Relaxed surfaces of KCuSe (P63/mmc)

Miller indices refer to the conventional cell with roughly a = 4.1 Å, c = 9.6 Å. A slab's termination, or an adsorbate's site, needn't be the most stable one. Unless it was free, the lattice is the bulk crystal's, which may come from another functional.

A (11-24) slab (14 Cu, 14 K and 14 Se atoms), relaxed in r2SCAN+rVV10:
42
Lattice="7.1714 0 0 0 12.6152 0 0 0 24.9306" pbc="T T F"
K 0.012 6.227 7.522
K 7.16 12.535 7.522
Se 1.226 3.245 7.675
Se 5.946 9.553 7.675
Cu 6.311 2.749 8.296
Cu 0.86 9.057 8.296
Cu 2.198 1.798 9.242
K 3.612 4.901 9.244
Cu 4.973 8.106 9.242
K 3.56 11.209 9.244
Se 4.621 1.723 9.366
Se 2.55 8.031 9.366
Se 1.149 0.357 10.823
Cu 5.932 0.404 10.842
Cu 1.239 6.711 10.842
Se 6.022 6.665 10.823
K 0.07 3.593 11.044
K 7.101 9.901 11.044
K 3.586 2.231 12.465
Se 2.442 5.385 12.465
Cu 4.821 5.385 12.465
K 3.586 8.538 12.465
Cu 2.351 11.692 12.465
Se 4.729 11.692 12.465
K 7.101 0.868 13.886
K 0.07 7.176 13.886
Cu 1.239 4.058 14.088
Se 6.022 4.105 14.107
Se 1.149 10.412 14.107
Cu 5.932 10.366 14.088
Se 2.55 2.739 15.564
Se 4.621 9.046 15.564
Cu 4.973 2.664 15.689
K 3.612 5.868 15.687
Cu 2.198 8.971 15.689
K 3.56 12.176 15.687
Cu 0.86 1.713 16.635
Cu 6.311 8.02 16.635
Se 5.946 1.216 17.255
Se 1.226 7.524 17.255
K 0.012 4.542 17.409
K 7.16 10.85 17.409

A (11-23) slab (24 Cu, 24 K and 24 Se atoms), relaxed in r2SCAN+rVV10:
72
Lattice="11.9164 0 0 -4.3158 13.678 0 0 0 25.9622" pbc="T T F"
K 11.834 0.016 7.754
Se 6.157 6.966 7.91
Se 8.643 0.23 8.117
K 3.529 4.926 8.3
K 1.574 11.765 8.42
Cu 6.497 4.939 8.748
Se 1.204 2.769 8.847
Cu 4.59 11.796 8.803
Se -0.874 9.747 8.933
K 9.437 3.262 8.982
K 7.52 9.58 9.101
Cu 0.199 4.613 9.619
Cu -1.988 11.552 9.62
Cu 4.938 7.554 9.798
Cu 7.177 0.835 9.855
Se 6.343 3.093 10.022
Se 4.279 9.925 10.006
K 1.616 7.997 10.271
K 3.742 1.165 10.373
Cu 0.308 1.673 10.716
Cu -1.719 8.417 10.675
Se -1.05 6.06 10.802
Se -3.31 12.936 10.798
K 7.608 6.219 11.277
K 5.411 13.107 11.391
Cu 2.819 10.88 11.613
Se 2.031 13.136 11.628
Cu 4.931 4.026 11.684
Se 4.189 6.279 11.655
K -0.445 11.057 12.222
K 1.69 4.236 12.259
Cu 10.222 4.532 12.52
Se 8.766 9.082 12.474
Cu 8.04 11.34 12.5
Se 10.907 2.265 12.567
K 7.595 2.43 12.992
K 5.448 9.205 12.97
Cu 2.821 7.103 13.443
Se 2.137 9.37 13.395
Cu 5.004 0.295 13.462
Se 4.278 2.554 13.488
K 1.572 0.578 13.74
K -0.564 7.4 13.704
Cu 10.225 0.756 14.35
Se 8.854 5.356 14.307
Cu 8.112 7.609 14.278
Se 6.697 12.177 14.334
K 3.317 12.206 14.572
K 5.436 5.416 14.685
Se 2.177 5.575 15.16
Cu 0.819 9.963 15.246
Se 0.121 12.378 15.164
Cu 2.846 3.218 15.287
K -2.616 10.47 15.59
K -0.489 3.638 15.691
Se 6.7 8.542 15.94
Se 8.764 1.71 15.956
Cu 5.867 10.8 16.107
Cu 8.105 4.082 16.164
Cu 3.115 0.083 16.342
Cu 0.928 7.022 16.343
K 5.523 2.055 16.861
Se 2.001 1.889 17.03
K 3.607 8.373 16.981
Se -0.077 8.867 17.115
Cu 6.546 6.697 17.214
Cu 4.138 13.518 17.159
K 7.153 13.549 17.543
K 9.514 6.709 17.662
Se 4.4 11.406 17.846
Se 6.887 4.67 18.052
K 1.209 11.62 18.208

A (11-22) slab (12 Cu, 12 K and 12 Se atoms), relaxed in r2SCAN+rVV10:
36
Lattice="7.1714 0 0 0 10.3786 0 0 0 26.95" pbc="T T F"
K 0.051 4.3 7.703
Se 2.363 6.372 8.492
Se 1.159 1.407 8.576
Cu 4.441 6.159 9.274
K 0.075 8.575 9.276
Cu 6.268 1.104 9.363
K 3.565 3.277 9.535
Cu 2.156 0.512 10.516
Cu 1.439 5.638 10.518
Se 6.15 5.639 10.639
Se 4.591 0.48 10.715
K 3.511 7.965 11.579
K 0.077 2.731 11.702
Se 2.45 4.867 12.52
Cu 4.827 4.861 12.477
Se 1.123 10.048 12.492
Cu 5.923 10.064 12.52
K 7.158 7.092 13.438
K 3.572 1.868 13.512
Se 6.035 4.094 14.43
Cu 2.337 9.275 14.43
Cu 1.241 4.099 14.473
Se 4.709 9.291 14.458
K 3.663 6.23 15.248
K 7.097 0.996 15.371
Se 1.005 8.481 16.235
Se 2.564 3.321 16.311
Cu 5.025 3.322 16.432
Cu 5.741 8.449 16.434
K 7.15 5.683 17.415
Cu 2.683 7.857 17.586
K 3.661 0.386 17.674
Cu 0.855 2.802 17.676
Se 4.745 7.553 18.374
Se 5.949 2.589 18.458
K 3.637 4.661 19.247

A (11-20) slab (10 Cu, 10 K and 10 Se atoms), relaxed in r2SCAN+rVV10:
30
Lattice="7.1714 0 0 0 9.5169 0 0 0 23.8408" pbc="T T F"
K 0 0 7.555
Se 4.894 2.379 7.642
K 0 4.758 7.555
Se 2.278 7.138 7.642
Cu 2.763 2.379 8.337
Cu 4.408 7.138 8.337
Cu 5.839 2.379 9.781
Cu 1.333 7.138 9.781
K 3.586 0 9.906
Se 1.092 2.379 9.873
K 3.586 4.758 9.906
Se 6.079 7.138 9.873
K 0 0 11.92
Cu 2.372 2.379 11.92
Se 4.768 2.379 11.92
K 0 4.758 11.92
Se 2.403 7.138 11.92
Cu 4.799 7.138 11.92
K 3.586 0 13.934
K 3.586 4.758 13.934
Se 1.092 2.379 13.968
Se 6.079 7.138 13.968
Cu 5.839 2.379 14.059
Cu 1.333 7.138 14.059
Cu 2.763 2.379 15.504
Cu 4.408 7.138 15.504
Se 4.894 2.379 16.199
Se 2.278 7.138 16.199
K 0 0 16.286
K 0 4.758 16.286

A (11-21) slab (24 Cu, 24 K and 24 Se atoms), relaxed in r2SCAN+rVV10:
72
Lattice="10.3786 0 0 -4.9553 13.4596 0 0 0 27.6974" pbc="T T F"
K 4.427 1.538 7.726
Se 7.312 0.228 8.152
Se 4.9 6.916 8.158
K 6.181 9.892 8.52
K 8.635 3.216 8.594
Cu 5.429 4.882 8.895
Cu 3.006 11.666 8.866
Se -0.457 6.143 9.123
Se -2.695 12.941 9.129
K 2.465 4.995 9.559
K 0.131 11.343 9.598
Cu 1.387 1.415 9.858
Cu -1.208 8.108 9.861
Cu 4.119 7.721 10.204
Cu 6.574 0.909 10.27
Se 5.68 3.187 10.363
Se 3.341 10.012 10.367
K 6.985 6.413 10.91
K 4.572 13.154 10.886
Cu -0.422 5.146 11.241
Cu -2.816 11.871 11.238
Se 0.464 2.864 11.324
Se -2.027 9.589 11.351
K 1.15 8.012 11.795
K 3.627 1.239 11.911
Cu 4.829 4.311 12.306
Se 4.025 6.546 12.32
Cu 2.437 11.036 12.32
Se 1.598 13.261 12.37
K 7.875 2.918 12.818
K 5.426 9.624 12.845
Cu 0.52 1.499 13.306
Se -1.125 5.998 13.344
Cu -1.94 8.238 13.341
Se -3.605 12.712 13.329
K 1.863 4.529 13.837
K -0.569 11.231 13.86
Cu 5.729 0.802 14.391
Se 4.899 3.048 14.368
Cu 3.234 7.523 14.356
Se 2.418 9.762 14.353
K 6.247 6.137 14.853
K 3.797 12.843 14.88
Se -0.304 2.5 15.328
Cu -1.143 4.725 15.377
Se -2.731 9.214 15.378
Cu -3.535 11.45 15.392
K 2.622 1.062 15.786
K 0.144 7.749 15.903
Se 3.321 6.171 16.346
Se 0.83 12.896 16.373
Cu 4.11 3.889 16.459
Cu 1.716 10.614 16.456
K 7.101 2.607 16.811
K 4.687 9.348 16.788
Se -2.047 5.748 17.33
Se -4.386 12.573 17.335
Cu -0.325 1.391 17.427
Cu -2.825 8.039 17.494
Cu 4.862 0.886 17.84
Cu 2.501 7.652 17.836
K 1.163 4.417 18.1
K -1.171 10.765 18.138
Se 3.989 2.819 18.568
Se 1.751 9.617 18.574
Cu 8.666 4.094 18.831
Cu 6.243 10.878 18.803
K 3.037 12.544 19.103
K 5.492 5.868 19.177
Se 9.315 2.073 19.545
Se 6.773 8.845 19.539
K 1.822 0.763 19.971

A (0001) slab (8 Cu, 8 K and 8 Se atoms), relaxed in r2SCAN+rVV10:
24
Lattice="4.1404 0 0 0 7.1714 0 0 0 34.5938" pbc="T T F"
K 0 0.09 8.018
Cu 0 4.745 10.058
Se 2.07 5.974 10.07
Cu 2.07 1.227 10.187
Se 0 2.394 10.216
K 2.07 3.614 12.52
K 0 7.144 12.519
Se 2.07 1.195 14.905
Cu 0 2.389 14.905
Se 0 4.781 14.923
Cu 2.07 5.978 14.919
K 0 0.007 17.297
K 2.07 3.578 17.297
Cu 2.07 1.197 19.689
Se 0 2.39 19.688
Cu 0 4.78 19.675
Se 2.07 5.977 19.671
K 2.07 3.613 22.075
K 0 7.143 22.073
Se 2.07 1.192 24.378
Cu 0 2.358 24.407
Se 0 4.783 24.524
Cu 2.07 6.012 24.536
K 2.07 3.496 26.575

A (11-22) slab (12 Cu, 12 K and 12 Se atoms), relaxed in r2SCAN+rVV10:
36
Lattice="7.1714 0 0 0 10.3786 0 0 0 26.95" pbc="T T F"
Se 5.917 5.66 7.664
K 7.143 2.549 8.446
Cu 0.847 5.409 8.368
K 3.525 7.761 8.41
Se 1.301 10.139 9.491
Cu 4.94 4.82 9.597
Se 2.52 4.84 9.769
Cu 6.359 9.856 10.182
K 3.602 1.874 10.561
K 7.121 6.984 10.683
Se 4.668 9.225 11.544
Cu 2.224 9.26 11.471
Cu 1.209 4.022 11.57
Se 6 3.961 11.579
K 3.597 6.233 12.517
K 0.064 1.11 12.627
Se 1.167 8.434 13.437
Se 2.419 3.238 13.513
Cu 4.805 3.204 13.498
Cu 5.952 8.469 13.452
K 3.522 0.184 14.323
K 7.16 5.439 14.433
Se 6.089 2.447 15.406
Cu 2.377 7.65 15.38
Se 4.757 7.712 15.371
Cu 1.362 2.412 15.479
K 3.636 4.688 16.267
K 7.155 9.798 16.389
Cu 4.398 1.817 16.768
Se 1.066 6.833 17.181
Cu 5.817 6.852 17.352
Se 2.284 1.534 17.459
K 0.06 3.911 18.54
K 3.614 9.123 18.503
Cu 2.739 6.263 18.582
Se 4.84 6.013 19.286

A (11-20) slab (10 Cu, 10 K and 10 Se atoms), relaxed in r2SCAN+rVV10:
30
Lattice="7.1714 0 0 0 9.5169 0 0 0 25.911" pbc="T T F"
K 0.101 4.933 7.609
Se 2.455 7.028 7.65
Cu 4.532 7.041 8.446
K 3.499 0.193 9.495
Se 1.182 2.492 9.665
Cu 1.458 7.105 9.764
K 3.575 4.634 9.87
Se 6.203 7.034 9.941
Cu 6.263 2.432 10.441
Cu 2.148 2.396 11.835
Se 4.594 2.34 11.942
Se 2.5 7.139 11.936
Cu 4.859 7.104 11.909
K 0.065 9.411 11.854
K 0.103 4.843 12.015
K 3.483 0.084 13.896
Cu 5.898 2.346 14.002
Se 1.086 2.38 13.975
Se 6.163 7.099 13.969
K 3.521 4.653 14.057
Cu 1.438 7.154 14.076
Cu 4.494 7.19 15.47
Se 4.554 2.276 15.97
K 0.01 9.393 16.041
Cu 2.128 2.346 16.147
Se 2.403 7.25 16.246
K 0.087 4.951 16.416
Cu 6.225 2.283 17.465
K 3.484 0.174 18.302
Se 1.13 2.27 18.261

A (11-24) slab (22 Cu, 22 K and 22 Se atoms), relaxed in r2SCAN+rVV10 with the first 18 atoms held:
66
Lattice="7.1714 0 0 0 12.6152 0 0 0 31.1776" pbc="T T F"
K 0 0.872 14.027
Cu 1.195 4.026 14.027
Se 5.976 4.026 14.027
K 0 7.18 14.027
Se 1.195 10.333 14.027
Cu 5.976 10.333 14.027
Se 2.39 2.667 15.589
Cu 4.781 2.667 15.589
K 3.586 5.821 15.589
Cu 2.39 8.974 15.589
Se 4.781 8.974 15.589
K 3.586 12.128 15.589
Cu 1.195 1.308 17.151
Se 5.976 1.308 17.151
K 0 4.462 17.151
Se 1.195 7.616 17.151
Cu 5.976 7.616 17.151
K 0 10.769 17.151
K 0 6.207 7.522
K 0 12.515 7.522
Se 1.234 3.226 7.657
Se 5.937 9.534 7.657
Cu 6.316 2.731 8.27
Cu 0.856 9.038 8.27
Cu 2.21 1.789 9.234
K 3.6 4.896 9.239
Cu 4.961 8.097 9.234
K 3.572 11.204 9.239
Se 4.634 1.716 9.366
Se 2.537 8.023 9.366
Se 1.164 0.366 10.833
Se 6.007 6.674 10.833
Cu 5.954 0.412 10.858
Cu 1.217 6.719 10.858
K 0.06 3.589 11.006
K 7.111 9.896 11.006
K 3.56 2.214 12.45
Cu 4.793 5.368 12.429
K 3.611 8.522 12.45
Cu 2.378 11.675 12.429
Se 2.409 5.383 12.466
Se 4.762 11.691 12.466
K 3.56 3.12 18.728
Cu 2.378 6.273 18.748
Se 4.762 6.258 18.711
K 3.611 9.427 18.728
Se 2.409 12.565 18.711
Cu 4.793 12.581 18.748
K 0.06 1.745 20.172
K 7.111 8.053 20.172
Cu 5.954 4.922 20.32
Se 1.164 4.968 20.345
Cu 1.217 11.229 20.32
Se 6.007 11.275 20.345
Se 4.634 3.618 21.812
Se 2.537 9.926 21.812
K 3.6 0.438 21.939
Cu 2.21 3.544 21.943
K 3.572 6.745 21.939
Cu 4.961 9.852 21.943
Cu 6.316 2.603 22.908
Cu 0.856 8.911 22.908
Se 1.234 2.108 23.521
Se 5.937 8.415 23.521
K 0 5.434 23.656
K 0 11.741 23.656
